Relaxed structures from a DFT study of the reaction Si2H6(g) → SiH3* + SiH3* (dissociative adsorption) at two neighbouring rebonded atoms at a step's foot (bare Si and bare Si) on otherwise H-covered Si(001)-2×1 with rebonded SB steps

They can include metastable forms and reference structures, such as a clean host or a free molecule. Learned potentials proposed many of the starting structures, and made any amorphous part.

A slab (H96Si206), relaxed in r2SCAN+rVV10 with the first 128 atoms held:
302
Lattice="15.3748 0 0 0 30.7495 0 0 0 25" pbc="T T F"
H 1.922 0.789 6
H 5.766 0.789 6
H 9.609 0.789 6
H 13.453 0.789 6
H 1.922 3.055 6
H 5.766 3.055 6
H 9.609 3.055 6
H 13.453 3.055 6
H 1.922 4.633 6
H 5.766 4.633 6
H 9.609 4.633 6
H 13.453 4.633 6
H 1.922 6.899 6
H 5.766 6.899 6
H 9.609 6.899 6
H 13.453 6.899 6
H 1.922 8.476 6
H 5.766 8.476 6
H 9.609 8.476 6
H 13.453 8.476 6
H 1.922 10.742 6
H 5.766 10.742 6
H 9.609 10.742 6
H 13.453 10.742 6
H 1.922 12.32 6
H 5.766 12.32 6
H 9.609 12.32 6
H 13.453 12.32 6
H 1.922 14.586 6
H 5.766 14.586 6
H 9.609 14.586 6
H 13.453 14.586 6
H 1.922 16.164 6
H 5.766 16.164 6
H 9.609 16.164 6
H 13.453 16.164 6
H 1.922 18.43 6
H 5.766 18.43 6
H 9.609 18.43 6
H 13.453 18.43 6
H 1.922 20.007 6
H 5.766 20.007 6
H 9.609 20.007 6
H 13.453 20.007 6
H 1.922 22.273 6
H 5.766 22.273 6
H 9.609 22.273 6
H 13.453 22.273 6
H 1.922 23.851 6
H 5.766 23.851 6
H 9.609 23.851 6
H 13.453 23.851 6
H 1.922 26.117 6
H 5.766 26.117 6
H 9.609 26.117 6
H 13.453 26.117 6
H 1.922 27.695 6
H 5.766 27.695 6
H 9.609 27.695 6
H 13.453 27.695 6
H 1.922 29.961 6
H 5.766 29.961 6
H 9.609 29.961 6
H 13.453 29.961 6
Si 1.922 1.922 6.968
Si 5.766 1.922 6.968
Si 9.609 1.922 6.968
Si 13.453 1.922 6.968
Si 1.922 5.766 6.968
Si 5.766 5.766 6.968
Si 9.609 5.766 6.968
Si 13.453 5.766 6.968
Si 1.922 9.609 6.968
Si 5.766 9.609 6.968
Si 9.609 9.609 6.968
Si 13.453 9.609 6.968
Si 1.922 13.453 6.968
Si 5.766 13.453 6.968
Si 9.609 13.453 6.968
Si 13.453 13.453 6.968
Si 1.922 17.297 6.968
Si 5.766 17.297 6.968
Si 9.609 17.297 6.968
Si 13.453 17.297 6.968
Si 1.922 21.14 6.968
Si 5.766 21.14 6.968
Si 9.609 21.14 6.968
Si 13.453 21.14 6.968
Si 1.922 24.984 6.968
Si 5.766 24.984 6.968
Si 9.609 24.984 6.968
Si 13.453 24.984 6.968
Si 1.922 28.828 6.968
Si 5.766 28.828 6.968
Si 9.609 28.828 6.968
Si 13.453 28.828 6.968
Si 0 1.922 8.327
Si 3.844 1.922 8.327
Si 7.687 1.922 8.327
Si 11.531 1.922 8.327
Si 0 5.766 8.327
Si 3.844 5.766 8.327
Si 7.687 5.766 8.327
Si 11.531 5.766 8.327
Si 0 9.609 8.327
Si 3.844 9.609 8.327
Si 7.687 9.609 8.327
Si 11.531 9.609 8.327
Si 0 13.453 8.327
Si 3.844 13.453 8.327
Si 7.687 13.453 8.327
Si 11.531 13.453 8.327
Si 0 17.297 8.327
Si 3.844 17.297 8.327
Si 7.687 17.297 8.327
Si 11.531 17.297 8.327
Si 0 21.14 8.327
Si 3.844 21.14 8.327
Si 7.687 21.14 8.327
Si 11.531 21.14 8.327
Si 0 24.984 8.327
Si 3.844 24.984 8.327
Si 7.687 24.984 8.327
Si 11.531 24.984 8.327
Si 0 28.828 8.327
Si 3.844 28.828 8.327
Si 7.687 28.828 8.327
Si 11.531 28.828 8.327
Si 0 3.844 9.629
Si 3.843 3.844 9.63
Si 7.69 3.844 9.631
Si 11.532 3.844 9.63
Si 3.857 11.522 9.621
Si 7.675 11.529 9.611
Si 11.565 11.528 9.614
Si 15.342 11.526 9.621
Si 3.863 26.91 9.616
Si 7.668 26.911 9.616
Si 11.551 26.911 9.615
Si 15.355 26.91 9.615
Si 3.863 15.381 9.668
Si 7.664 15.381 9.667
Si 11.561 15.382 9.667
Si 15.346 15.38 9.669
Si 3.876 19.218 9.711
Si 7.655 19.218 9.711
Si 11.565 19.219 9.71
Si 15.342 19.218 9.71
Si 3.869 23.056 9.669
Si 7.663 23.057 9.669
Si 11.556 23.057 9.668
Si 15.35 23.056 9.668
Si 3.837 7.717 9.793
Si 7.693 7.717 9.792
Si 11.542 7.715 9.793
Si 15.361 7.721 9.802
Si -0.001 30.718 9.793
Si 3.846 30.719 9.795
Si 7.685 30.718 9.794
Si 11.534 30.719 9.794
Si 1.921 3.843 10.944
Si 5.766 3.84 10.942
Si 9.612 3.846 10.947
Si 13.454 3.845 10.945
Si 1.912 11.495 10.871
Si 9.617 11.512 10.857
Si 9.612 15.39 10.947
Si 1.922 26.939 10.869
Si 9.609 26.94 10.869
Si 5.776 11.584 10.96
Si 13.446 11.56 10.983
Si 1.917 15.379 10.953
Si 1.921 19.218 11.006
Si 9.61 19.221 11.005
Si 1.922 23.055 10.953
Si 9.61 23.057 10.953
Si 5.766 26.857 10.958
Si 13.453 26.856 10.957
Si 5.763 15.436 11.066
Si 13.452 15.416 11.079
Si 5.766 23.009 11.073
Si 13.453 23.008 11.072
Si 1.916 7.759 11.236
Si 5.766 7.758 11.231
Si 9.617 7.76 11.224
Si 5.766 19.219 11.174
Si 13.454 19.217 11.173
Si 1.922 30.678 11.234
Si 5.766 30.658 11.245
Si 9.609 30.677 11.232
Si 13.455 30.656 11.242
Si 13.445 7.804 11.268
Si 1.908 13.391 12.163
Si 9.642 13.407 12.153
Si 1.922 25.043 12.161
Si 9.61 25.044 12.161
Si 5.752 13.48 12.334
Si 13.432 13.46 12.348
Si 1.919 17.268 12.303
Si 9.615 17.273 12.303
Si 1.922 21.167 12.304
Si 9.61 21.17 12.304
Si 5.766 24.966 12.338
Si 13.453 24.966 12.337
Si 1.922 2.009 12.428
Si 5.766 2.002 12.427
Si 9.61 2.007 12.425
Si 13.457 1.999 12.42
Si 1.92 5.678 12.429
Si 5.765 5.677 12.428
Si 9.618 5.682 12.434
Si 13.454 5.69 12.421
Si 1.901 9.849 12.53
Si 9.751 9.85 12.495
Si 1.922 28.587 12.525
Si 9.609 28.588 12.525
Si 5.734 9.848 12.56
Si 13.358 9.894 12.618
Si 5.764 17.273 12.558
Si 13.452 17.269 12.552
Si 5.766 21.165 12.556
Si 13.453 21.163 12.554
Si 5.766 28.557 12.56
Si 13.454 28.557 12.559
Si 7.775 10.708 13.45
Si 7.758 13.198 13.53
Si 3.845 2.636 13.642
Si 7.688 2.637 13.64
Si 11.536 2.625 13.635
Si 15.373 2.637 13.641
Si 3.843 5.047 13.642
Si 7.691 5.049 13.639
Si 11.543 5.032 13.639
Si 15.37 5.048 13.64
Si 0.048 13.123 13.569
Si 3.772 13.141 13.567
Si 11.463 13.075 13.592
Si 0.062 25.302 13.567
Si 3.781 25.303 13.567
Si 7.75 25.303 13.567
Si 11.469 25.303 13.567
Si 3.801 10.647 13.741
Si 15.361 10.618 13.739
Si 0.024 27.801 13.736
Si 3.82 27.801 13.737
Si 7.711 27.802 13.736
Si 11.508 27.802 13.736
Si 0.113 17.179 13.803
Si 3.725 17.182 13.803
Si 7.806 17.187 13.8
Si 11.419 17.178 13.805
Si 0.115 21.255 13.803
Si 3.728 21.256 13.804
Si 7.804 21.258 13.803
Si 11.417 21.257 13.803
Si 11.47 10.542 14.035
H 9.995 7.646 14.803
Si 0.702 15.062 14.897
Si 3.123 15.072 14.903
Si 8.428 15.088 14.908
Si 10.846 15.05 14.882
Si 0.711 23.369 14.9
Si 3.132 23.369 14.9
Si 8.4 23.37 14.901
Si 10.821 23.37 14.9
H -0.001 2.11 15.038
H 3.845 2.111 15.04
H 7.688 2.112 15.039
H 11.535 2.1 15.033
H 11.555 5.528 15.049
H 3.847 5.574 15.039
H 7.682 5.576 15.038
H 15.373 5.573 15.039
Si 0.713 19.217 14.979
Si 3.127 19.219 14.98
Si 8.406 19.222 14.981
Si 10.821 19.217 14.978
H 3.812 10.148 15.148
H 8.009 10.167 15.086
H 0.039 28.293 15.146
H 3.804 28.293 15.146
H 7.727 28.294 15.146
H 11.492 28.294 15.145
H 0.048 10.146 15.156
Si 10.061 8.05 16.228
H 0.224 15.071 16.313
H 3.612 15.068 16.315
H 7.919 15.059 16.313
H 11.31 15.074 16.304
H 0.227 23.369 16.313
H 3.616 23.369 16.314
H 7.916 23.37 16.314
H 11.304 23.37 16.313
H 0.221 19.218 16.39
H 3.621 19.218 16.39
H 7.911 19.22 16.39
H 11.311 19.221 16.389
Si 8.748 9.964 16.472
H 11.445 8.328 16.671
H 9.385 11.261 16.788
H 9.47 6.955 17.047
H 7.518 9.802 17.293

A slab (H96Si206), relaxed in r2SCAN+rVV10 with the first 128 atoms held:
302
Lattice="15.3748 0 0 0 30.7495 0 0 0 25" pbc="T T F"
H 1.922 0.789 6
H 5.766 0.789 6
H 9.609 0.789 6
H 13.453 0.789 6
H 1.922 3.055 6
H 5.766 3.055 6
H 9.609 3.055 6
H 13.453 3.055 6
H 1.922 4.633 6
H 5.766 4.633 6
H 9.609 4.633 6
H 13.453 4.633 6
H 1.922 6.899 6
H 5.766 6.899 6
H 9.609 6.899 6
H 13.453 6.899 6
H 1.922 8.476 6
H 5.766 8.476 6
H 9.609 8.476 6
H 13.453 8.476 6
H 1.922 10.742 6
H 5.766 10.742 6
H 9.609 10.742 6
H 13.453 10.742 6
H 1.922 12.32 6
H 5.766 12.32 6
H 9.609 12.32 6
H 13.453 12.32 6
H 1.922 14.586 6
H 5.766 14.586 6
H 9.609 14.586 6
H 13.453 14.586 6
H 1.922 16.164 6
H 5.766 16.164 6
H 9.609 16.164 6
H 13.453 16.164 6
H 1.922 18.43 6
H 5.766 18.43 6
H 9.609 18.43 6
H 13.453 18.43 6
H 1.922 20.007 6
H 5.766 20.007 6
H 9.609 20.007 6
H 13.453 20.007 6
H 1.922 22.273 6
H 5.766 22.273 6
H 9.609 22.273 6
H 13.453 22.273 6
H 1.922 23.851 6
H 5.766 23.851 6
H 9.609 23.851 6
H 13.453 23.851 6
H 1.922 26.117 6
H 5.766 26.117 6
H 9.609 26.117 6
H 13.453 26.117 6
H 1.922 27.695 6
H 5.766 27.695 6
H 9.609 27.695 6
H 13.453 27.695 6
H 1.922 29.961 6
H 5.766 29.961 6
H 9.609 29.961 6
H 13.453 29.961 6
Si 1.922 1.922 6.968
Si 5.766 1.922 6.968
Si 9.609 1.922 6.968
Si 13.453 1.922 6.968
Si 1.922 5.766 6.968
Si 5.766 5.766 6.968
Si 9.609 5.766 6.968
Si 13.453 5.766 6.968
Si 1.922 9.609 6.968
Si 5.766 9.609 6.968
Si 9.609 9.609 6.968
Si 13.453 9.609 6.968
Si 1.922 13.453 6.968
Si 5.766 13.453 6.968
Si 9.609 13.453 6.968
Si 13.453 13.453 6.968
Si 1.922 17.297 6.968
Si 5.766 17.297 6.968
Si 9.609 17.297 6.968
Si 13.453 17.297 6.968
Si 1.922 21.14 6.968
Si 5.766 21.14 6.968
Si 9.609 21.14 6.968
Si 13.453 21.14 6.968
Si 1.922 24.984 6.968
Si 5.766 24.984 6.968
Si 9.609 24.984 6.968
Si 13.453 24.984 6.968
Si 1.922 28.828 6.968
Si 5.766 28.828 6.968
Si 9.609 28.828 6.968
Si 13.453 28.828 6.968
Si 0 1.922 8.327
Si 3.844 1.922 8.327
Si 7.687 1.922 8.327
Si 11.531 1.922 8.327
Si 0 5.766 8.327
Si 3.844 5.766 8.327
Si 7.687 5.766 8.327
Si 11.531 5.766 8.327
Si 0 9.609 8.327
Si 3.844 9.609 8.327
Si 7.687 9.609 8.327
Si 11.531 9.609 8.327
Si 0 13.453 8.327
Si 3.844 13.453 8.327
Si 7.687 13.453 8.327
Si 11.531 13.453 8.327
Si 0 17.297 8.327
Si 3.844 17.297 8.327
Si 7.687 17.297 8.327
Si 11.531 17.297 8.327
Si 0 21.14 8.327
Si 3.844 21.14 8.327
Si 7.687 21.14 8.327
Si 11.531 21.14 8.327
Si 0 24.984 8.327
Si 3.844 24.984 8.327
Si 7.687 24.984 8.327
Si 11.531 24.984 8.327
Si 0 28.828 8.327
Si 3.844 28.828 8.327
Si 7.687 28.828 8.327
Si 11.531 28.828 8.327
Si 0.002 3.844 9.63
Si 3.847 3.844 9.629
Si 7.687 3.844 9.629
Si 11.531 3.844 9.631
Si 3.876 11.526 9.619
Si 7.654 11.528 9.615
Si 11.539 11.529 9.612
Si 15.362 11.524 9.619
Si 3.863 26.91 9.615
Si 7.668 26.911 9.615
Si 11.551 26.91 9.616
Si 15.355 26.91 9.616
Si 3.874 15.379 9.669
Si 7.658 15.381 9.669
Si 11.552 15.38 9.668
Si 15.354 15.381 9.669
Si 3.877 19.218 9.71
Si 7.653 19.219 9.71
Si 11.563 19.218 9.711
Si 15.342 19.218 9.711
Si 3.868 23.056 9.668
Si 7.662 23.057 9.668
Si 11.556 23.056 9.669
Si 15.35 23.056 9.669
Si 0.007 7.716 9.791
Si 3.857 7.72 9.801
Si 7.675 7.715 9.793
Si 11.525 7.718 9.793
Si -0.001 30.719 9.794
Si 3.847 30.719 9.794
Si 7.685 30.719 9.794
Si 11.533 30.719 9.794
Si 1.925 3.842 10.943
Si 5.767 3.848 10.947
Si 9.609 3.846 10.945
Si 13.455 3.84 10.945
Si 1.931 11.495 10.869
Si 9.599 11.504 10.865
Si 1.922 26.939 10.869
Si 9.609 26.94 10.869
Si 5.77 11.561 10.979
Si 13.443 11.585 10.953
Si 1.926 15.379 10.952
Si 9.606 15.383 10.953
Si 1.922 19.217 11.006
Si 9.608 19.219 11.005
Si 1.922 23.055 10.953
Si 9.609 23.056 10.953
Si 5.765 26.857 10.958
Si 13.453 26.856 10.958
Si 5.767 15.414 11.081
Si 13.452 15.435 11.067
Si 5.765 23.008 11.072
Si 13.453 23.008 11.073
Si 1.927 7.759 11.234
Si 9.6 7.766 11.226
Si 13.454 7.757 11.228
Si 5.765 19.216 11.173
Si 13.452 19.218 11.174
Si 1.924 30.677 11.233
Si 5.766 30.66 11.245
Si 9.609 30.678 11.234
Si 13.453 30.655 11.243
Si 5.77 7.808 11.266
Si 1.937 13.392 12.161
Si 9.569 13.398 12.163
Si 1.922 25.042 12.161
Si 9.609 25.043 12.161
Si 5.789 13.457 12.349
Si 13.466 13.477 12.334
Si 1.924 17.267 12.303
Si 9.602 17.27 12.304
Si 1.922 21.167 12.304
Si 9.608 21.168 12.304
Si 5.765 24.966 12.337
Si 13.453 24.966 12.338
Si 1.927 2.006 12.426
Si 5.767 2.005 12.425
Si 9.607 2.01 12.427
Si 13.455 1.998 12.425
Si 1.928 5.677 12.427
Si 5.768 5.696 12.421
Si 9.603 5.686 12.425
Si 13.459 5.678 12.434
Si 1.94 9.848 12.527
Si 9.44 9.848 12.512
Si 13.48 9.849 12.546
Si 1.922 28.587 12.525
Si 9.609 28.588 12.525
Si 5.86 9.897 12.61
Si 5.766 17.268 12.551
Si 13.453 17.273 12.559
Si 5.765 21.163 12.554
Si 13.452 21.164 12.557
Si 5.766 28.558 12.559
Si 13.453 28.556 12.56
Si 11.437 10.697 13.432
Si 11.459 13.2 13.537
Si 0.003 2.627 13.638
Si 3.848 2.639 13.641
Si 7.686 2.641 13.643
Si 11.533 2.633 13.638
Si 0.009 5.036 13.641
Si 11.528 5.043 13.63
Si 3.852 5.05 13.64
Si 7.683 5.053 13.642
Si 0.073 13.143 13.564
Si 3.796 13.121 13.568
Si 7.751 13.059 13.604
Si 0.063 25.302 13.567
Si 3.781 25.302 13.567
Si 7.749 25.303 13.567
Si 11.468 25.303 13.567
Si 3.856 10.616 13.734
Si 0.037 10.65 13.731
Si 0.024 27.801 13.736
Si 3.82 27.801 13.736
Si 7.711 27.802 13.736
Si 11.507 27.801 13.736
Si 0.118 17.181 13.803
Si 3.731 17.177 13.803
Si 7.798 17.176 13.806
Si 11.411 17.188 13.801
Si 0.116 21.255 13.804
Si 3.729 21.255 13.803
Si 7.801 21.256 13.803
Si 11.414 21.257 13.803
Si 7.722 10.511 14.079
Si 8.366 15.045 14.882
Si 0.721 15.071 14.903
Si 3.142 15.059 14.896
Si 10.785 15.091 14.912
Si 0.712 23.368 14.9
Si 3.133 23.368 14.9
Si 8.397 23.369 14.9
Si 10.818 23.37 14.901
H 0.001 2.105 15.037
H 3.845 2.112 15.039
H 7.689 2.113 15.04
H 11.533 2.117 15.04
H 0.016 5.547 15.045
H 3.844 5.575 15.039
H 7.691 5.579 15.041
H 11.527 5.558 15.036
H 13.756 7.665 15.02
Si 0.717 19.218 14.98
Si 3.131 19.216 14.979
Si 8.396 19.216 14.978
Si 10.811 19.222 14.982
H 10.123 8.08 15.065
H 0.027 10.156 15.14
H 11.308 10.215 15.15
H 0.04 28.293 15.146
H 3.804 28.293 15.146
H 7.727 28.294 15.146
H 11.492 28.293 15.146
H 3.796 10.143 15.15
Si 11.005 8.886 15.937
Si 13.116 7.959 16.325
H 0.231 15.065 16.314
H 3.618 15.069 16.312
H 7.907 15.076 16.305
H 11.297 15.062 16.314
H 0.228 23.369 16.314
H 3.616 23.368 16.313
H 7.914 23.37 16.313
H 11.302 23.37 16.314
H 0.223 19.218 16.39
H 3.623 19.218 16.39
H 7.906 19.221 16.39
H 11.306 19.22 16.391
H 12.957 6.712 17.11
H 13.932 8.935 17.087
H 10.299 9.356 17.151

A slab (H96Si206), relaxed in r2SCAN+rVV10 with the first 128 atoms held:
302
Lattice="15.3748 0 0 0 30.7495 0 0 0 25" pbc="T T F"
H 1.922 0.789 6
H 5.766 0.789 6
H 9.609 0.789 6
H 13.453 0.789 6
H 1.922 3.055 6
H 5.766 3.055 6
H 9.609 3.055 6
H 13.453 3.055 6
H 1.922 4.633 6
H 5.766 4.633 6
H 9.609 4.633 6
H 13.453 4.633 6
H 1.922 6.899 6
H 5.766 6.899 6
H 9.609 6.899 6
H 13.453 6.899 6
H 1.922 8.476 6
H 5.766 8.476 6
H 9.609 8.476 6
H 13.453 8.476 6
H 1.922 10.742 6
H 5.766 10.742 6
H 9.609 10.742 6
H 13.453 10.742 6
H 1.922 12.32 6
H 5.766 12.32 6
H 9.609 12.32 6
H 13.453 12.32 6
H 1.922 14.586 6
H 5.766 14.586 6
H 9.609 14.586 6
H 13.453 14.586 6
H 1.922 16.164 6
H 5.766 16.164 6
H 9.609 16.164 6
H 13.453 16.164 6
H 1.922 18.43 6
H 5.766 18.43 6
H 9.609 18.43 6
H 13.453 18.43 6
H 1.922 20.007 6
H 5.766 20.007 6
H 9.609 20.007 6
H 13.453 20.007 6
H 1.922 22.273 6
H 5.766 22.273 6
H 9.609 22.273 6
H 13.453 22.273 6
H 1.922 23.851 6
H 5.766 23.851 6
H 9.609 23.851 6
H 13.453 23.851 6
H 1.922 26.117 6
H 5.766 26.117 6
H 9.609 26.117 6
H 13.453 26.117 6
H 1.922 27.695 6
H 5.766 27.695 6
H 9.609 27.695 6
H 13.453 27.695 6
H 1.922 29.961 6
H 5.766 29.961 6
H 9.609 29.961 6
H 13.453 29.961 6
Si 1.922 1.922 6.968
Si 5.766 1.922 6.968
Si 9.609 1.922 6.968
Si 13.453 1.922 6.968
Si 1.922 5.766 6.968
Si 5.766 5.766 6.968
Si 9.609 5.766 6.968
Si 13.453 5.766 6.968
Si 1.922 9.609 6.968
Si 5.766 9.609 6.968
Si 9.609 9.609 6.968
Si 13.453 9.609 6.968
Si 1.922 13.453 6.968
Si 5.766 13.453 6.968
Si 9.609 13.453 6.968
Si 13.453 13.453 6.968
Si 1.922 17.297 6.968
Si 5.766 17.297 6.968
Si 9.609 17.297 6.968
Si 13.453 17.297 6.968
Si 1.922 21.14 6.968
Si 5.766 21.14 6.968
Si 9.609 21.14 6.968
Si 13.453 21.14 6.968
Si 1.922 24.984 6.968
Si 5.766 24.984 6.968
Si 9.609 24.984 6.968
Si 13.453 24.984 6.968
Si 1.922 28.828 6.968
Si 5.766 28.828 6.968
Si 9.609 28.828 6.968
Si 13.453 28.828 6.968
Si 0 1.922 8.327
Si 3.844 1.922 8.327
Si 7.687 1.922 8.327
Si 11.531 1.922 8.327
Si 0 5.766 8.327
Si 3.844 5.766 8.327
Si 7.687 5.766 8.327
Si 11.531 5.766 8.327
Si 0 9.609 8.327
Si 3.844 9.609 8.327
Si 7.687 9.609 8.327
Si 11.531 9.609 8.327
Si 0 13.453 8.327
Si 3.844 13.453 8.327
Si 7.687 13.453 8.327
Si 11.531 13.453 8.327
Si 0 17.297 8.327
Si 3.844 17.297 8.327
Si 7.687 17.297 8.327
Si 11.531 17.297 8.327
Si 0 21.14 8.327
Si 3.844 21.14 8.327
Si 7.687 21.14 8.327
Si 11.531 21.14 8.327
Si 0 24.984 8.327
Si 3.844 24.984 8.327
Si 7.687 24.984 8.327
Si 11.531 24.984 8.327
Si 0 28.828 8.327
Si 3.844 28.828 8.327
Si 7.687 28.828 8.327
Si 11.531 28.828 8.327
Si 0.003 3.844 9.63
Si 3.847 3.844 9.629
Si 7.687 3.844 9.629
Si 11.531 3.844 9.631
Si 3.874 11.526 9.619
Si 7.652 11.528 9.614
Si 11.539 11.529 9.612
Si 15.36 11.523 9.619
Si 3.863 26.911 9.615
Si 7.668 26.911 9.615
Si 11.551 26.911 9.616
Si 15.355 26.91 9.616
Si 3.873 15.379 9.669
Si 7.659 15.381 9.669
Si 11.552 15.38 9.668
Si 15.354 15.38 9.669
Si 3.877 19.218 9.71
Si 7.653 19.219 9.71
Si 11.563 19.218 9.711
Si 15.342 19.218 9.711
Si 3.868 23.056 9.668
Si 7.662 23.057 9.668
Si 11.556 23.056 9.669
Si 15.35 23.056 9.669
Si 0.007 7.716 9.791
Si 3.857 7.721 9.8
Si 7.675 7.715 9.793
Si 11.525 7.718 9.792
Si -0.001 30.719 9.794
Si 3.847 30.719 9.794
Si 7.685 30.719 9.794
Si 11.533 30.719 9.794
Si 1.925 3.842 10.943
Si 5.767 3.848 10.947
Si 9.608 3.846 10.945
Si 13.455 3.84 10.944
Si 1.93 11.495 10.869
Si 9.597 11.506 10.862
Si 1.922 26.939 10.869
Si 9.609 26.94 10.869
Si 5.769 11.562 10.979
Si 13.441 11.585 10.954
Si 1.926 15.379 10.953
Si 9.606 15.384 10.953
Si 1.922 19.217 11.006
Si 9.607 19.22 11.005
Si 1.922 23.055 10.953
Si 9.609 23.056 10.953
Si 5.765 26.857 10.958
Si 13.453 26.856 10.958
Si 5.767 15.414 11.08
Si 13.452 15.435 11.068
Si 5.765 23.008 11.072
Si 13.453 23.008 11.073
Si 1.927 7.758 11.233
Si 9.6 7.766 11.224
Si 13.455 7.757 11.228
Si 5.764 19.216 11.173
Si 13.452 19.218 11.174
Si 1.924 30.677 11.233
Si 5.766 30.66 11.246
Si 9.609 30.679 11.234
Si 13.453 30.656 11.244
Si 5.77 7.808 11.266
Si 1.937 13.392 12.161
Si 9.569 13.398 12.162
Si 1.922 25.042 12.161
Si 9.609 25.043 12.161
Si 5.788 13.457 12.349
Si 13.466 13.476 12.335
Si 1.924 17.267 12.304
Si 9.602 17.271 12.304
Si 1.922 21.167 12.304
Si 9.608 21.169 12.304
Si 5.765 24.966 12.337
Si 13.453 24.966 12.338
Si 1.927 2.007 12.426
Si 5.767 2.005 12.426
Si 9.607 2.01 12.428
Si 13.455 1.999 12.425
Si 1.929 5.677 12.426
Si 5.768 5.696 12.421
Si 9.603 5.687 12.424
Si 13.46 5.678 12.431
Si 1.94 9.848 12.526
Si 9.441 9.85 12.504
Si 13.482 9.848 12.546
Si 1.922 28.587 12.525
Si 9.609 28.588 12.526
Si 5.859 9.896 12.608
Si 5.766 17.268 12.552
Si 13.453 17.273 12.559
Si 5.765 21.163 12.554
Si 13.452 21.164 12.557
Si 5.765 28.558 12.559
Si 13.453 28.556 12.56
Si 11.437 10.698 13.426
Si 11.459 13.2 13.536
Si 0.003 2.628 13.638
Si 3.848 2.64 13.641
Si 7.686 2.642 13.643
Si 11.533 2.634 13.638
Si 0.01 5.037 13.639
Si 11.528 5.044 13.628
Si 3.852 5.051 13.64
Si 7.683 5.054 13.642
Si 0.073 13.143 13.565
Si 3.795 13.121 13.568
Si 7.75 13.061 13.603
Si 0.063 25.302 13.567
Si 3.781 25.302 13.567
Si 7.749 25.303 13.567
Si 11.468 25.303 13.567
Si 3.855 10.616 13.733
Si 0.039 10.651 13.731
Si 0.024 27.801 13.736
Si 3.82 27.801 13.736
Si 7.711 27.802 13.736
Si 11.507 27.801 13.736
Si 0.118 17.181 13.804
Si 3.731 17.177 13.803
Si 7.798 17.176 13.806
Si 11.411 17.189 13.801
Si 0.116 21.256 13.804
Si 3.728 21.255 13.803
Si 7.801 21.256 13.803
Si 11.414 21.258 13.803
Si 7.723 10.514 14.071
Si 8.367 15.045 14.882
Si 0.721 15.071 14.903
Si 3.142 15.059 14.896
Si 10.785 15.091 14.911
Si 0.712 23.369 14.9
Si 3.133 23.368 14.9
Si 8.397 23.37 14.9
Si 10.818 23.37 14.901
H 0.004 2.105 15.037
H 3.845 2.113 15.039
H 7.688 2.115 15.041
H 11.533 2.122 15.041
H 0.016 5.549 15.043
H 3.844 5.576 15.038
H 7.692 5.581 15.04
H 11.529 5.562 15.033
H 13.775 7.694 15.009
H 10.13 8.072 15.032
Si 0.716 19.219 14.981
Si 3.131 19.216 14.979
Si 8.396 19.217 14.979
Si 10.811 19.223 14.982
H 3.795 10.142 15.149
H 0.029 10.156 15.14
H 11.299 10.22 15.133
H 0.04 28.293 15.146
H 3.804 28.293 15.146
H 7.727 28.293 15.146
H 11.492 28.293 15.146
Si 11.004 8.882 15.908
Si 13.121 7.975 16.31
H 0.231 15.064 16.315
H 3.619 15.067 16.312
H 7.907 15.074 16.304
H 11.298 15.062 16.314
H 0.228 23.369 16.314
H 3.617 23.369 16.313
H 7.913 23.37 16.313
H 11.303 23.37 16.314
H 0.222 19.218 16.391
H 3.623 19.218 16.39
H 7.905 19.221 16.39
H 11.307 19.22 16.391
H 12.965 6.721 17.087
H 13.917 8.958 17.084
H 10.293 9.35 17.12
